Relaxed surfaces of BP (P63mc)

Miller indices refer to the conventional cell with roughly a = 3.2 Å, c = 5.3 Å. A slab's termination, or an adsorbate's site, needn't be the most stable one. Unless it was free, the lattice is the bulk crystal's, which may come from another functional.

A (21-30) slab (20 B and 20 P atoms), relaxed in r2SCAN+rVV10:
40
Lattice="5.289 0 0 0 8.4322 0 0 0 23.3767" pbc="T T F"
P 1.931 6.632 6.742
P 4.57 4.776 7.112
B 0.13 6.468 7.151
B 2.763 5.079 7.434
P 1.939 1.209 7.853
B 0.141 1.093 8.185
B 2.619 7.834 8.167
P 4.571 7.838 8.159
P 1.949 4.192 8.904
B 5.281 4.213 8.885
B 2.635 2.404 9.241
P 4.596 2.427 9.243
P 1.967 7.225 9.932
B 5.286 7.216 9.953
B 2.633 5.425 10.305
P 4.608 5.411 10.294
P 1.965 1.805 10.99
B 5.281 1.811 10.997
P 4.605 0.004 11.331
B 2.628 8.426 11.333
P 1.961 4.815 12.046
B 5.273 4.825 12.044
B 2.637 3.008 12.379
P 4.61 3.014 12.387
P 1.964 7.84 13.083
B 5.278 7.826 13.072
B 2.641 6.034 13.424
P 4.611 6.026 13.445
P 1.952 2.392 14.134
B 5.279 2.414 14.135
B 2.637 0.606 14.492
P 4.593 0.626 14.473
B 2.785 3.726 15.192
P 1.927 5.413 15.218
B 5.263 5.416 15.21
P 4.583 3.61 15.524
B 0.118 8.171 15.943
B 2.775 6.783 16.225
P 1.926 0.042 16.264
P 4.576 6.619 16.635

A (10-10) slab (16 B and 16 P atoms), relaxed in r2SCAN+rVV10 with the first 8 atoms held:
32
Lattice="3.1871 0 0 0 5.289 0 0 0 33.8807" pbc="T T F"
B 0 0 15.1
P 0 1.978 15.1
B 1.594 2.644 16.02
P 1.594 4.623 16.02
B 1.594 0 17.86
P 1.594 1.978 17.86
B 0 2.644 18.78
P 0 4.623 18.78
P 1.594 1.959 6.809
B 1.594 0.165 7.149
B 0 2.631 7.707
P 0 4.59 7.698
B 0 0.013 9.592
P 0 1.981 9.574
B 1.594 2.639 10.5
P 1.594 4.618 10.497
B 1.594 0.003 12.341
P 1.594 1.978 12.342
B 0 2.643 13.261
P 0 4.622 13.259
P 0 1.977 20.622
B 0 5.287 20.62
B 1.594 2.647 21.54
P 1.594 4.623 21.539
P 1.594 1.974 23.384
B 1.594 5.284 23.381
B 0 2.657 24.288
P 0 4.625 24.307
P 0 1.946 26.183
B 0 5.275 26.173
B 1.594 2.81 26.732
P 1.594 4.603 27.072
